Relaxed crystal structures

TiTa2O4N2 (P42/mnm), relaxed in r2SCAN:
{"group": "P4_2/mnm", "cell": {"a": 4.703, "c": 9.248}, "sites": [["Ti", "2a", 0, 0, 0], ["Ta", "4e", 0, 0, 0.343], ["N", "4f", 0.3017, 0.3017, 0], ["O", "8j", 0.3053, 0.3053, 0.3338]]}

Ta2MoO6 (P42/mnm), relaxed in r2SCAN:
{"group": "P4_2/mnm", "cell": {"a": 4.925, "c": 8.731}, "sites": [["Mo", "2a", 0, 0, 0], ["Ta", "4e", 0, 0, 0.3222], ["O", "4f", 0.31, 0.31, 0], ["O", "8j", 0.2849, 0.2849, 0.3275]]}

Ta2MoO6 (P42/mnm), relaxed in r2SCAN:
{"group": "P4_2/mnm", "cell": {"a": 4.852, "c": 9.053}, "sites": [["Mo", "2a", 0, 0, 0], ["Ta", "4e", 0, 0, 0.3291], ["O", "4f", 0.309, 0.309, 0], ["O", "8j", 0.2916, 0.2916, 0.3254]]}

TiTa2O6 (P42/mnm), no spin, relaxed in r2SCAN:
{"group": "P4_2/mnm", "cell": {"a": 4.796, "c": 8.927}, "sites": [["Ti", "2a", 0, 0, 0], ["Ta", "4e", 0, 0, 0.3308], ["O", "4f", 0.2996, 0.2996, 0], ["O", "8j", 0.2954, 0.2954, 0.3312]]}

TaV2O4F2 (P42/mnm), relaxed in r2SCAN:
{"group": "P4_2/mnm", "cell": {"a": 4.692, "c": 9.29}, "sites": [["Ta", "2a", 0, 0, 0], ["V", "4e", 0, 0, 0.3178], ["F", "4f", 0.3058, 0.3058, 0], ["O", "8j", 0.3006, 0.3006, 0.3444]]}
